Relaxed structures: amorphous SiO2/HfO2 with an oxide layer of 75% Nd and 25% Ac

Each slab has the added oxide between SiO2 below and HfO2 above. Learned potentials melted, quenched and relaxed it. DFT then relaxed only its middle, for up to 12 steps.

A slab (Ac2Hf24Nd6O108Si24), relaxed in r2SCAN:
164
Lattice="10.5 0 0 0 10.5 0 0 0 29" pbc="T T F"
O 7.792 6.409 5.002
O 9.318 0.576 5.116
O 5.131 6.697 5.11
O 0.735 9.336 5.14
O 4.4 3.028 5.192
O 6.5 4.325 5.155
O 9.634 3.344 5.286
O 7.236 1.981 5.441
O 1.735 3.892 5.377
O 2.828 7.731 5.399
O 10.344 5.91 5.493
Si 6.416 5.857 5.577
Si 8.843 1.992 5.776
Si 5.953 2.95 5.757
O 9.013 8.357 5.756
Si 0.259 4.372 5.897
Si 9.833 9.723 5.852
Si 9.035 6.769 5.958
Si 2.049 9.017 5.997
Si 3.193 3.701 6.106
O 2.794 10.474 6.105
Si 3.943 6.858 6.213
O 3.531 5.275 6.587
O 3.059 2.506 7.228
O 6.294 5.914 7.206
O 9.304 1.963 7.345
O 5.747 2.725 7.346
O 4.352 7.884 7.449
Si 2.815 0.906 7.457
O 0.318 4.396 7.524
O 8.743 6.346 7.53
O 1.593 8.544 7.48
O 9.842 10.011 7.452
O 1.346 0.961 8.148
Si 10.226 0.905 8.179
O 3.918 0.04 8.343
Si 7.461 5.685 8.308
O 7.516 4.09 8.625
Si 6.641 2.683 8.711
Si 4.238 8.961 8.665
O 7.059 1.091 8.861
O 1.349 6.375 8.992
Si 1.518 7.995 9.007
Si 0.623 4.903 9.09
O 5.716 9.121 9.272
O 2.997 8.422 9.614
O 9.829 0.843 9.704
O 1.479 3.658 9.723
O 7.082 6.411 9.683
O 0.287 8.73 9.796
Si 6.712 10.281 9.854
O 8.127 9.455 10.029
O 6.047 2.953 10.168
O 9.965 5.145 10.254
Si 9.676 9.819 10.316
O 3.69 2.988 10.905
O 6.093 0.345 11.22
Si 2.104 3.234 11.175
Si 6.722 6.085 11.226
Si 5.15 3.538 11.367
O 5.39 5.153 11.401
O 9.905 10.21 11.83
Si 9.569 5.038 11.864
O 7.947 5.265 11.904
O 6.516 7.509 11.931
O 1.687 1.844 12.01
O 1.917 4.438 12.216
O 9.795 3.55 12.488
Nd 4.091 0.71 12.567
Ac 7.877 1.714 12.639
O 5.53 2.737 12.697
O 10.256 6.145 12.874
Si 6.34 8.508 13.188
Hf 0.683 0.105 13.291
O 4.858 9.073 13.273
O 7.419 9.729 13.286
O 2.42 9.827 13.492
Hf 1.066 3.546 13.837
O 10.465 8.661 13.878
O 9.428 0.488 14.31
Si 0.046 7.034 14.25
O 1.098 1.66 14.638
O 6.795 7.73 14.557
Hf 8.655 9.078 14.805
O 4.139 0.952 14.872
O 7.542 2.376 14.875
O 1.488 6.777 14.916
O 2.701 3.636 15.021
O 9.233 7.082 15.234
O 0.015 4.167 15.343
Nd 3.733 8.838 15.299
Hf 2.663 1.78 16.057
Nd 9.518 2.12 16.1
O 4.28 6.539 16.104
Nd 5.999 1.452 16.264
Ac 6.541 6.117 16.277
Nd 2.313 5.345 16.444
O 5.81 9.582 16.468
O 8.859 9.919 16.568
O 2.457 10.243 16.711
O 4.15 2.669 17.086
O 1.173 2.332 17.518
O 7.814 2.338 17.659
O 7.617 7.765 18.002
O 0.612 7.953 18.094
O 4.071 8.511 18.322
Hf 9.342 9.144 18.337
Hf 6.05 9.367 18.417
Hf 2.129 9.518 18.564
O 5.677 0.776 18.676
O 0.234 10.474 18.824
O 2.457 5.867 18.872
O 5.835 5.873 18.89
O 7.878 10.221 19.191
O 9.391 5.637 19.284
Nd 4.139 2.41 19.368
O 2.582 0.629 19.525
Hf 7.591 1.753 19.52
Hf 0.819 1.875 19.498
Hf 0.615 6.653 19.635
Hf 4.131 6.915 19.561
Hf 7.673 6.593 19.69
O 9.44 2.531 20.02
O 9.367 8.01 20.117
O 2.318 8.093 20.147
O 5.934 8.104 20.127
O 6.157 3.014 20.157
O 2.16 3.186 20.161
O 0.655 1.649 21.759
O 4.153 1.65 21.759
O 7.654 1.651 21.76
O 0.655 6.901 21.751
O 4.156 6.902 21.75
O 7.657 6.902 21.752
O 0.656 4.176 21.949
O 4.152 4.176 21.946
O 7.654 4.178 21.948
O 0.655 9.428 21.948
O 4.16 9.429 21.947
O 7.659 9.43 21.945
Hf 2.404 3.059 22.241
Hf 5.903 3.062 22.238
Hf 9.404 3.061 22.24
Hf 2.408 8.313 22.231
Hf 5.909 8.313 22.232
Hf 9.406 8.313 22.234
Hf 0.656 0.396 23.342
Hf 4.158 0.396 23.341
Hf 7.657 0.397 23.342
Hf 0.657 5.649 23.336
Hf 4.154 5.649 23.334
Hf 7.655 5.649 23.336
O 2.403 1.689 23.717
O 5.901 1.694 23.714
O 9.407 1.692 23.714
O 2.404 6.942 23.703
O 5.906 6.944 23.706
O 9.408 6.942 23.708
O 2.406 4.499 23.765
O 5.903 4.504 23.76
O 9.404 4.502 23.763
O 2.408 9.747 23.761
O 5.91 9.75 23.763
O 9.404 9.748 23.766

A slab (Ac2Hf24Nd6O108Si24), relaxed in r2SCAN:
164
Lattice="10.5 0 0 0 10.5 0 0 0 30" pbc="T T F"
O 3.676 7.601 5.48
O 3.082 10.198 5.614
O 5.307 5.463 5.695
O 2.122 2.226 5.777
O 2.661 4.949 5.771
O 0.123 4.007 5.972
O 5.762 9.239 5.987
Si 3.829 6.07 6.077
O 0.396 0.261 6.205
O 7.866 4.524 6.229
O 7.292 7.121 6.22
Si 4.127 9.036 6.159
O 8.884 2.026 6.33
Si 1.704 3.715 6.333
O 8.358 9.813 6.284
Si 1.979 0.696 6.353
Si 6.698 5.622 6.576
Si 9.169 3.607 6.654
Si 7.172 8.71 6.653
Si 9.377 0.523 6.782
O 3.804 6.419 7.66
O 4.008 9.13 7.776
O 2.336 0.606 7.947
O 1.901 3.538 7.936
O 6.119 5.39 8.128
O 9.402 3.874 8.239
O 7.287 8.563 8.287
O 9.405 0.626 8.409
O 8.967 6.445 8.523
Si 3.455 10.267 8.771
Si 4.685 5.792 8.851
Si 9.754 5.168 9.144
O 0.86 5.498 9.196
Si 8.414 7.812 9.197
O 4.608 0.813 9.294
Si 1.947 4.317 9.331
O 3.519 4.782 9.532
O 9.271 8.99 9.837
Si 9.685 0.058 9.881
O 3.026 9.466 10.079
O 0.747 0.103 10.17
O 5.102 6.414 10.282
O 7.63 7.165 10.454
O 1.486 3.6 10.729
O 9.546 4.703 10.684
O 1.014 7.94 10.724
Si 4.927 1.278 10.852
O 6.54 1.578 10.887
Si 1.629 9.394 10.865
O 8.989 0.819 11.147
O 4.124 2.597 11.189
Si 6.279 6.978 11.261
Si 0.21 4.354 11.82
O 5.638 8.293 11.805
Si 7.618 1.088 11.977
O 4.704 0.185 12.082
Nd 3.456 4.451 12.093
O 1.314 5.447 12.343
O 6.569 5.878 12.434
O 1.631 9.789 12.418
Nd 0.183 7.564 12.735
O 7.15 10.226 12.716
Si 5.65 9.56 12.804
O 10.498 3.103 12.853
O 9.41 5.256 13.057
O 8.406 7.585 13.143
O 7.774 2.176 13.225
Si 8.027 6.081 13.322
Nd 1.211 1.23 13.592
O 2.917 2.925 13.826
O 5.497 3.101 14.195
O 5.22 8.998 14.265
O 10.334 9.659 14.393
O 1.712 7.692 14.455
Si 6.838 2.281 14.629
Hf 9.44 3.771 14.666
O 7.736 5.471 14.765
Si 4.032 3.432 14.903
O 3.874 5.068 14.956
O 6.592 0.814 15.223
Si 1.155 9.06 15.155
O 2.165 10.317 15.272
O 10.28 1.973 15.357
Ac 5.822 6.983 15.594
O 7.782 3.014 15.707
O 0.231 4.636 15.821
Nd 8.675 10.346 15.992
Ac 4.406 0.041 16.154
Nd 2.017 6.119 16.186
O 3.982 2.631 16.274
O 0.55 8.432 16.53
O 3.738 7.797 16.628
O 7.462 8.428 16.57
Nd 0.388 2.799 17.56
O 8.829 1.478 17.852
O 2.467 4.344 17.981
O 2.381 1.62 18.062
O 5.658 1.597 18.083
O 8.957 4.134 18.19
O 5.699 4.186 18.157
O 5.779 6.941 18.189
O 5.453 9.48 18.243
O 9.195 9.535 18.234
Hf 3.979 2.864 18.404
Hf 7.358 2.854 18.402
O 2.281 9.471 18.366
Hf 0.448 8.403 18.504
O 1.814 6.879 18.565
Hf 3.918 8.117 18.642
Hf 7.543 8.106 18.585
O 9.455 7.013 18.705
Hf 9.146 0.429 19.732
O 0.356 1.464 19.694
Hf 5.71 5.508 19.716
Hf 5.643 0.319 19.773
Hf 2.173 0.438 19.75
Hf 2.305 5.325 19.761
Hf 9.052 5.338 19.759
O 3.957 1.486 19.996
O 7.403 1.504 19.973
O 3.955 6.604 19.967
O 7.404 6.601 20.016
O 3.937 4.1 20.18
O 7.362 4.095 20.2
O 0.442 4.548 20.163
O 7.388 9.43 20.162
O 0.404 9.437 20.253
O 3.951 9.435 20.291
O 2.166 0.095 21.89
O 5.666 0.098 21.885
O 9.157 0.097 21.887
O 2.168 5.347 21.895
O 5.671 5.35 21.897
O 9.16 5.348 21.898
O 2.171 2.818 22.084
O 5.668 2.821 22.089
O 9.166 2.822 22.087
O 2.17 8.068 22.086
O 5.672 8.068 22.089
O 9.168 8.068 22.086
Hf 0.419 3.935 22.375
Hf 3.919 3.934 22.377
Hf 7.417 3.938 22.38
Hf 0.418 9.183 22.372
Hf 3.921 9.182 22.37
Hf 7.419 9.184 22.37
Hf 2.168 1.345 23.474
Hf 5.667 1.344 23.473
Hf 9.165 1.347 23.473
Hf 2.17 6.598 23.478
Hf 5.671 6.597 23.483
Hf 9.168 6.598 23.482
O 3.921 0.048 23.843
O 0.411 0.05 23.843
O 7.414 0.051 23.845
O 0.419 2.491 23.896
O 3.916 2.49 23.903
O 7.417 2.493 23.903
O 0.42 5.301 23.85
O 3.919 5.3 23.852
O 7.416 5.301 23.86
O 0.419 7.744 23.901
O 3.92 7.742 23.901
O 7.422 7.746 23.905

A slab (Ac2Hf24Nd6O108Si24), relaxed in r2SCAN:
164
Lattice="10.5 0 0 0 10.5 0 0 0 30" pbc="T T F"
O 2.317 4.683 5.38
O 10.159 4.002 5.542
O 4.77 3.497 5.573
O 4.715 6.122 5.65
O 7.372 3.883 5.932
Si 3.841 4.795 5.972
O 1.594 2.268 6.153
Si 1.159 3.825 6.168
O 6.919 7.622 6.184
O 6.469 1.469 6.405
O 2.811 0.039 6.526
Si 6.066 3.047 6.456
Si 8.874 3.632 6.494
O 8.157 9.908 6.527
Si 5.41 7.195 6.66
O 4.389 8.449 6.728
O 8.982 2.022 6.787
O 9.612 7.793 6.94
Si 7.846 0.887 7.083
Si 8.081 8.376 7.068
Si 2.26 1.358 7.302
Si 3.17 9.232 7.419
O 3.602 4.779 7.571
O 1.856 8.238 7.586
O 1.033 4.197 7.755
O 8.996 4.578 7.816
O 5.712 3.369 8.028
O 3.384 2.216 8.114
Si 0.318 7.854 8.061
O 5.585 6.609 8.175
O 1.217 0.791 8.405
Si 4.162 3.597 8.514
O 7.567 8.204 8.627
O 7.768 0.681 8.668
Si 10.361 4.846 8.669
O 0.245 6.421 8.835
O 3.718 9.927 8.795
O 10.392 9.069 9.037
Si 6.649 6.997 9.31
Si 0.423 0.037 9.569
O 7.032 5.488 9.893
O 9.781 1.044 10.128
O 4.675 3.873 10.079
O 10.34 4.15 10.089
Si 8.121 1.281 10.162
O 7.351 2.814 10.309
Si 3.219 10.071 10.372
Si 6.372 4.11 10.477
O 6.037 7.777 10.552
O 1.594 10.144 10.627
O 3.942 0.818 10.996
O 3.581 8.641 11.147
O 7.703 0.458 11.45
Si 0.634 4.246 11.527
O 1.739 3.096 11.686
O 1.254 5.715 11.749
Si 5.019 8.174 11.7
O 5.976 4.388 12.092
Nd 3.811 2.628 12.252
O 5.736 9.38 12.493
O 9.868 3.951 12.557
O 4.707 6.824 12.586
O 7.897 7.322 13.064
Nd 8.215 9.535 13.083
Si 5.248 5.395 13.208
Nd 2.162 6.739 13.47
O 4.918 1.257 13.779
O 3.921 4.715 13.782
Si 5.138 10.174 13.854
Si 10 4.153 14.141
O 3.91 9.241 14.296
O 6.315 5.665 14.412
Si 7.737 6.52 14.422
O 0.354 8.176 14.446
O 0.838 4.998 14.479
O 8.806 5.28 14.697
O 6.55 9.9 14.702
O 9.545 2.892 15.01
O 9.154 9.96 15.395
Si 0.15 9.305 15.609
O 7.922 7.43 15.756
O 1.335 10.366 15.811
O 2.476 6.835 15.852
Ac 7.381 3.05 16.012
Nd 10.441 6.312 16.27
Nd 3.282 8.969 16.43
Hf 7.411 9.366 16.493
Nd 3.204 4.944 16.866
O 6.949 0.863 16.972
O 5.366 3.919 17.138
O 0.157 8.483 17.069
O 0.848 4.438 17.152
O 5.557 8.734 17.152
O 3.731 0.822 17.285
Ac 1.274 1.183 17.962
Hf 5.375 1.018 18.204
O 7.685 3.417 18.451
O 4.615 6.251 18.512
O 7.739 9.127 18.503
O 2.345 9.342 18.644
O 2.535 3.346 18.667
O 9.972 6.332 18.677
O 1.98 6.341 18.799
O 7.15 6.287 18.845
Hf 5.973 4.564 18.991
Hf 5.958 7.955 19.039
Hf 0.642 8.128 19.136
O 10.307 2.654 19.249
Hf 0.704 4.563 19.152
O 10.309 10.077 19.33
O 5.192 2.49 19.515
O 5.159 10.065 19.514
Hf 8.579 2.953 20.225
Hf 3.352 6.297 20.285
Hf 8.599 6.307 20.304
Hf 8.598 9.706 20.277
Hf 3.443 2.976 20.386
Hf 3.358 9.649 20.354
O 4.572 4.693 20.524
O 4.526 7.918 20.498
O 2.562 1.067 20.569
O 7.797 1.066 20.635
O 9.743 4.669 20.61
O 9.762 7.976 20.611
O 7.239 4.526 20.787
O 2.024 4.577 20.831
O 1.988 8.068 20.814
O 7.226 8.08 20.786
O 3.223 2.815 22.456
O 8.474 2.812 22.459
O 3.219 6.322 22.454
O 8.471 6.311 22.458
O 3.225 9.813 22.451
O 8.477 9.806 22.459
O 0.698 2.815 22.647
O 0.695 6.316 22.647
O 5.946 6.313 22.65
O 0.7 9.814 22.646
O 5.951 2.813 22.653
O 5.951 9.813 22.652
Hf 1.816 1.064 22.937
Hf 7.066 1.062 22.945
Hf 1.812 4.567 22.938
Hf 7.063 4.565 22.944
Hf 1.815 8.065 22.936
Hf 7.064 8.063 22.943
Hf 4.479 2.812 24.04
Hf 9.731 2.812 24.04
Hf 4.476 6.315 24.038
Hf 9.729 6.313 24.04
Hf 4.479 9.812 24.037
Hf 9.733 9.81 24.039
O 3.187 1.066 24.408
O 8.44 1.065 24.415
O 3.183 4.569 24.409
O 8.437 4.565 24.413
O 3.186 8.069 24.409
O 8.437 8.062 24.416
O 0.38 1.062 24.46
O 5.627 1.062 24.466
O 0.377 4.564 24.463
O 5.624 4.564 24.466
O 0.379 8.063 24.462
O 5.626 8.061 24.465

A slab (Ac2Hf24Nd6O108Si24), relaxed in r2SCAN:
164
Lattice="10.5 0 0 0 10.5 0 0 0 30" pbc="T T F"
O 1.498 8.148 5.364
O 4.139 8.991 5.493
O 9.318 9.075 5.466
O 6.758 9.815 5.733
O 3.448 6.298 5.784
Si 2.994 7.885 5.967
Si 0.307 8.926 6.155
O 0.81 10.486 6.258
Si 5.265 9.789 6.419
Si 8.231 9.89 6.392
O 5.073 0.924 6.594
O 8.931 0.849 6.783
O 4.364 3.748 6.824
O 0.397 2.699 7.036
Si 3.603 5.219 7.044
Si 0.012 1.104 7.146
Si 4.455 2.186 7.431
O 2.082 4.79 7.475
O 2.952 1.601 7.629
O 2.825 8.132 7.574
O 10.45 8.149 7.573
O 5.263 8.869 7.797
O 8.076 9.159 7.825
Si 1.056 3.74 8.145
O 4.382 6.175 8.152
O 8.307 6.559 8.244
Si 4.171 7.804 8.433
Si 9.045 8.014 8.403
O 0.596 0.721 8.645
O 5.297 2.321 8.83
O 6.665 4.502 8.945
Si 2.056 1.378 8.962
O 10.365 4.466 8.951
O 1.792 2.928 9.385
Si 7.467 5.8 9.472
Si 5.675 3.572 9.835
O 4.148 8.235 9.93
O 2.857 0.438 10.029
O 9.339 8.39 9.958
O 7.517 0.551 10.232
O 4.36 4.327 10.194
O 6.444 6.734 10.329
Nd 5.492 10.207 10.284
Si 9.706 4.179 10.425
O 9.159 2.674 10.473
O 8.537 5.263 10.548
O 1.301 8.814 10.86
O 6.519 2.851 11.02
Si 7.873 1.857 11.092
Si 10.24 8.477 11.308
Si 2.275 10.035 11.314
Nd 2.751 5.269 11.364
O 0.233 4.571 11.642
Si 5.865 6.826 11.885
O 10.122 7.034 11.965
O 3.626 9.56 12.047
O 6.013 8.475 12.125
O 1.433 0.553 12.234
O 4.359 6.518 12.334
O 9.861 9.549 12.479
O 3.111 3.595 12.593
O 8.063 1.631 12.66
O 5.631 0.329 12.761
O 6.902 6.001 12.795
Si 10.443 5.723 12.858
Si 4.95 9.388 13.002
Si 0.543 10.26 13.396
O 1.382 5.953 13.512
O 9.193 5.315 13.776
Hf 6.573 1.81 13.972
Si 3.388 3.364 14.135
Si 7.575 5.261 14.099
O 1.557 9.261 14.127
O 4.664 2.366 14.332
O 7.054 3.745 14.323
O 10.426 0.892 14.416
O 4.62 8.806 14.443
O 2.115 2.43 14.678
O 3.535 4.715 15.048
Nd 2.862 7.065 14.992
Si 0.69 2.063 15.346
O 7.109 6.077 15.406
O 6.947 0.685 15.558
Ac 3.139 0.082 15.873
O 10.2 3.098 15.988
Nd 6.734 8.263 16.033
O 1.15 1.175 16.683
O 2.038 8.394 16.741
Ac 5.332 4.495 16.826
O 4.578 6.986 16.822
Nd 9.144 0.704 16.891
O 4.311 2.022 16.942
O 8.734 8.848 16.862
O 5.173 9.695 17.116
Hf 5.899 1.072 17.512
O 7.37 2.469 17.531
Nd 1.363 3.26 18.195
O 6.693 7.823 18.395
O 3.332 4.535 18.465
Hf 4.58 8.133 18.459
O 7.441 10.443 18.541
Hf 1.438 8.651 18.614
O 3.181 9.865 18.644
O 9.931 1.999 18.718
O 10.003 4.606 18.688
O 6.935 4.816 18.688
O 10.277 9.968 18.686
Hf 8.561 8.553 18.913
O 10.417 7.397 19.035
Hf 8.4 3.376 19.057
O 2.735 7.27 19.241
O 5.203 1.397 19.478
O 1.755 1.742 19.952
O 4.98 6.931 20.071
Hf 3.387 5.522 20.176
Hf 3.363 0.493 20.267
Hf 10.365 0.72 20.259
Hf 10.103 5.817 20.267
Hf 6.669 5.91 20.302
O 8.36 7.037 20.337
Hf 6.824 0.5 20.393
O 8.223 1.913 20.49
O 1.464 4.848 20.659
O 1.51 9.785 20.7
O 8.575 9.757 20.732
O 5.063 4.521 20.826
O 8.503 4.548 20.802
O 5.041 9.766 20.79
O 3.258 0.451 22.412
O 6.778 0.453 22.417
O 10.273 0.459 22.417
O 3.275 5.704 22.415
O 6.756 5.707 22.417
O 10.275 5.708 22.412
O 3.268 3.175 22.598
O 6.763 3.181 22.604
O 10.269 3.185 22.614
O 3.271 8.427 22.606
O 6.775 8.431 22.614
O 10.273 8.431 22.604
Hf 1.521 4.298 22.895
Hf 5.013 4.3 22.899
Hf 8.516 4.296 22.897
Hf 1.522 9.549 22.898
Hf 5.021 9.542 22.896
Hf 8.525 9.55 22.903
Hf 3.265 1.711 23.993
Hf 6.766 1.714 23.995
Hf 10.27 1.712 24.001
Hf 3.27 6.96 23.999
Hf 6.77 6.96 24.001
Hf 10.273 6.964 23.995
O 1.517 0.42 24.373
O 5.016 0.42 24.359
O 8.523 0.422 24.375
O 1.523 2.862 24.424
O 5.013 2.861 24.424
O 8.512 2.861 24.423
O 1.523 5.671 24.367
O 5.016 5.668 24.378
O 8.518 5.671 24.363
O 1.52 8.113 24.425
O 5.02 8.11 24.426
O 8.525 8.11 24.427

A slab (Ac2Hf24Nd6O108Si24), relaxed in r2SCAN:
164
Lattice="10.5 0 0 0 10.5 0 0 0 30" pbc="T T F"
O 9.98 6.447 5.351
O 8.835 9.25 5.372
O 1.002 4.284 5.697
O 8.344 1.584 5.778
Si 9.176 7.733 5.99
O 3.7 4.014 6.115
O 8.813 4.104 6.093
O 5.351 8.254 6.146
O 4.013 0.08 6.153
O 2.123 1.965 6.218
Si 10.143 5.045 6.192
O 7.734 7.048 6.182
Si 8.335 0.041 6.301
O 6.27 3.27 6.363
Si 2.203 3.553 6.523
Si 7.845 2.907 6.614
O 1.362 9.98 6.577
O 6.756 10.362 6.64
O 5.545 5.747 6.733
Si 2.582 0.539 6.805
Si 5.262 9.753 6.769
Si 5.084 4.227 6.931
Si 6.294 7.138 6.863
O 10.095 8.07 7.286
O 9.394 0.018 7.556
Si 0.196 9.522 7.642
O 10.331 5.324 7.794
O 1.98 3.914 8.111
O 7.871 2.614 8.229
O 2.798 0.661 8.405
O 6.611 7.559 8.41
O 4.989 9.603 8.356
O 4.756 4.007 8.501
Si 0.583 4.335 8.841
O 10.26 2.956 9.013
O 0.914 9.46 9.091
Si 5.699 8.511 9.375
Si 8.703 3.076 9.519
O 4.718 1.775 9.784
Si 3.386 0.818 9.903
Si 4.55 3.346 9.901
O 8.432 4.662 9.863
O 4.45 7.774 10.133
O 0.882 5.03 10.242
O 6.848 9.097 10.371
O 9.598 8.539 10.717
Si 0.55 9.267 10.66
O 2.381 1.74 10.78
O 8.152 2.243 10.8
O 3.75 10.073 10.838
O 4.351 4.183 11.148
O 1.833 8.418 11.229
Si 8.232 5.326 11.348
O 7.672 6.838 11.322
Si 8.068 8.439 11.265
Si 3.491 8.51 11.29
O 0.334 0.228 11.392
O 0.393 2.972 11.802
Si 0.63 4.61 11.822
Si 1.205 1.574 11.902
O 7.089 4.348 12.025
Si 7.505 2.752 12.232
O 9.63 5.251 12.163
O 6.286 1.768 12.661
O 1.799 5.128 12.72
O 4.075 8.029 12.7
O 7.956 9.098 12.72
O 1.501 1.24 13.432
O 8.543 2.787 13.43
Ac 4.091 5.1 13.421
Nd 6.142 8.286 13.967
Ac 9.28 0.516 14.129
Si 5.507 1.634 14.149
O 4.809 0.177 14.314
O 4.632 2.954 14.344
O 6.373 6.081 14.462
O 0.412 9.47 14.79
Nd 2.464 0.028 15.175
O 6.74 1.724 15.306
Nd 7.84 4.37 15.268
O 7.469 9.417 15.403
O 1.502 4.336 15.516
O 3.799 5.87 15.796
O 9.462 2.638 15.905
Si 2.369 5.392 16.355
O 9.016 6.001 16.447
Nd 10.295 8.267 16.564
Hf 6.931 0.289 16.688
O 1.754 1.57 16.7
Hf 0.542 3.126 16.822
O 1.454 6.619 16.9
O 1.672 9.549 17.242
O 5.159 10.256 17.329
O 8.878 10.351 17.329
O 7.168 4.33 17.7
O 2.737 4.641 17.795
Nd 5.066 5.574 17.897
O 0.081 4.493 18.345
Hf 8.657 5.578 18.352
Hf 1.709 0.503 18.548
O 6.949 1.161 18.746
O 0.013 1.919 18.692
O 7.04 6.856 18.71
O 3.397 1.801 18.798
O 10.24 7.103 18.838
O 3.411 6.962 18.885
Hf 1.573 5.98 18.956
Hf 4.893 0.429 19.199
Hf 8.958 0.495 19.228
O 3.101 9.911 19.633
O 0.239 9.965 19.609
O 4.83 4.215 19.72
Nd 6.873 3.179 20.124
O 8.813 4.377 20.108
O 5.451 9.266 20.148
O 8.362 9.34 20.167
Hf 10.487 3.224 20.33
Hf 3.34 3.051 20.398
O 1.732 4.427 20.36
Hf 6.911 7.886 20.418
Hf 3.619 8.153 20.422
Hf 10.19 8.255 20.483
O 8.848 1.789 20.821
O 1.612 7.299 20.761
O 5.034 1.727 20.869
O 1.621 1.846 20.859
O 5.189 6.899 20.962
O 8.672 6.961 20.979
O 3.407 2.953 22.537
O 6.912 2.957 22.539
O 10.409 2.954 22.534
O 3.423 8.206 22.544
O 6.918 8.208 22.549
O 10.414 8.203 22.546
O 3.414 0.43 22.734
O 6.914 0.434 22.741
O 10.414 0.429 22.728
O 3.414 5.683 22.732
O 6.913 5.684 22.739
O 10.414 5.682 22.732
Hf 1.663 1.548 23.018
Hf 5.163 1.548 23.025
Hf 8.665 1.549 23.022
Hf 1.664 6.799 23.027
Hf 5.165 6.8 23.031
Hf 8.665 6.802 23.032
Hf 3.41 4.213 24.118
Hf 6.912 4.213 24.123
Hf 10.411 4.212 24.117
Hf 3.415 9.464 24.126
Hf 6.915 9.466 24.13
Hf 10.416 9.466 24.124
O 1.662 0.116 24.55
O 1.66 2.923 24.487
O 5.161 2.923 24.492
O 8.663 2.924 24.491
O 1.662 5.362 24.548
O 1.667 8.174 24.496
O 5.166 8.176 24.501
O 8.666 8.175 24.504
O 5.162 0.116 24.555
O 8.669 0.117 24.552
O 5.159 5.362 24.554
O 8.665 5.364 24.552

A slab (Ac2Hf24Nd6O108Si24), relaxed in r2SCAN:
164
Lattice="10.5 0 0 0 10.5 0 0 0 30" pbc="T T F"
O 6.786 10.088 5.473
O 1.712 0.873 5.602
O 9.535 0.22 5.679
O 4.285 0.281 5.667
O 4.627 8.132 5.733
O 7.779 2.079 6.033
O 3.583 2.873 6.025
O 4.343 5.45 5.98
O 2.183 6.984 6.048
Si 5.308 9.598 6.084
Si 8.001 0.454 6.211
Si 3.167 1.306 6.234
Si 0.483 0.132 6.413
Si 3.774 6.914 6.444
O 9.868 6.897 6.358
O 8.024 4.979 6.624
O 0.832 9.074 6.687
Si 4.42 4.039 6.808
Si 0.841 7.464 6.836
Si 7.532 3.424 6.957
O 5.934 3.531 7.015
Si 8.569 6.41 7.247
O 7.524 7.674 7.489
O 5.565 9.463 7.681
O 7.997 10.326 7.741
O 3.092 1.121 7.839
O 0.487 0.898 7.86
O 3.866 6.94 8.089
Si 7.041 9.083 8.243
O 8.294 2.97 8.308
O 3.903 4.361 8.322
O 1.005 6.893 8.36
Si 1.804 0.98 8.805
O 9.058 6.115 8.758
Si 3.947 5.738 9.195
Si 10.334 6.79 9.491
O 1.794 2.442 9.558
O 6.932 9.29 9.844
Si 7.892 2.921 9.897
O 1.946 10.258 9.876
O 2.751 5.083 10.144
O 7.795 1.324 10.173
O 6.552 3.723 10.259
O 4.993 6.328 10.299
O 9.538 8.03 10.303
Si 2.55 3.494 10.523
Si 7.148 0.053 10.875
O 4.049 2.827 10.934
O 9.056 3.529 10.867
O 0.284 6.136 10.933
O 3.708 8.61 11.039
Si 2.529 9.716 11.329
O 5.676 0.579 11.503
Si 4.494 7.31 11.622
Si 9.505 7.045 11.653
O 8.34 5.913 11.815
Si 4.419 1.541 11.902
O 1.788 3.592 11.904
O 3.165 0.558 12.021
Nd 5.639 4.544 12.082
O 7.961 10.021 12.146
Si 8.775 4.361 12.244
O 5.824 7.582 12.447
O 1.499 9.06 12.358
O 3.627 6.242 12.477
O 0.053 1.691 12.723
Si 0.744 3.075 13.017
O 9.902 7.661 13.043
O 7.52 3.887 13.132
O 10.169 4.359 13.096
O 4.767 2.36 13.303
Nd 9.963 10.091 13.365
Nd 1.597 6.857 13.528
Nd 6.339 9.405 13.785
O 1.667 3.195 14.348
O 6.766 1.214 14.564
Si 5.228 1.632 14.767
O 4.354 0.24 14.872
O 8.25 9.283 14.921
O 2.98 7.772 15.133
O 10.201 0.74 15.375
O 0.135 6.885 15.708
Si 1.339 3.714 15.846
O 10.206 3.954 15.897
Nd 8.48 2.127 16.022
O 7.634 6.745 15.972
O 5.766 8.752 16.011
O 5.099 2.579 16.082
O 2.13 5.131 16.091
Hf 3.869 9.299 16.339
Hf 9.179 5.652 16.49
Hf 7.713 8.663 16.716
O 1.812 9.285 16.743
Hf 1.778 7.127 16.804
O 1.624 2.486 16.869
Hf 0.458 0.21 17.103
Ac 5.492 5.767 17.175
O 7.874 4.119 17.278
O 7.078 0.724 17.623
O 9.412 9.493 17.615
O 3.711 7.511 17.69
O 4.098 0.211 17.883
Hf 5.453 1.768 17.97
O 9.83 1.766 17.991
O 6.724 7.581 18.243
O 9.3 6.216 18.293
O 2.839 3.952 18.621
O 5.752 3.785 18.723
O 1.347 7.231 18.747
O 1.507 0.683 18.882
Hf 1.188 2.764 18.884
Hf 8.051 4.048 19.373
O 10.144 3.974 19.528
Ac 8.737 0.349 19.698
O 4.775 6.009 19.771
Hf 3.127 7.398 19.81
Hf 3.28 0.295 19.921
O 4.713 1.822 19.856
O 4.688 8.843 19.97
Hf 4.065 3.898 20.073
Hf 6.23 7.583 20.112
Nd 10.372 6.25 20.248
O 7.666 2.391 20.359
O 7.584 5.682 20.458
O 2.361 2.273 20.555
O 2.244 5.697 20.622
O 7.517 9.014 20.587
O 2.248 9.133 20.562
O 3.665 0.414 22.187
O 8.915 0.412 22.185
O 3.665 3.917 22.188
O 8.916 3.913 22.184
O 3.666 7.416 22.186
O 8.915 7.412 22.184
O 1.137 0.415 22.382
O 6.386 0.413 22.38
O 1.137 3.913 22.383
O 6.388 3.912 22.381
O 1.137 7.415 22.381
O 6.386 7.412 22.38
Hf 2.249 2.164 22.671
Hf 7.5 2.163 22.667
Hf 2.25 5.666 22.671
Hf 7.501 5.663 22.667
Hf 2.251 9.165 22.669
Hf 7.5 9.163 22.667
Hf 4.914 0.412 23.771
Hf 10.164 0.412 23.771
Hf 4.915 3.913 23.772
Hf 10.163 3.912 23.77
Hf 4.913 7.412 23.77
Hf 10.162 7.412 23.77
O 3.616 2.166 24.145
O 8.865 2.165 24.142
O 3.616 5.669 24.146
O 8.866 5.664 24.143
O 3.617 9.166 24.146
O 8.866 9.163 24.142
O 0.808 2.162 24.194
O 6.058 2.162 24.193
O 0.807 5.663 24.192
O 6.058 5.662 24.192
O 0.808 9.163 24.194
O 6.059 9.162 24.19
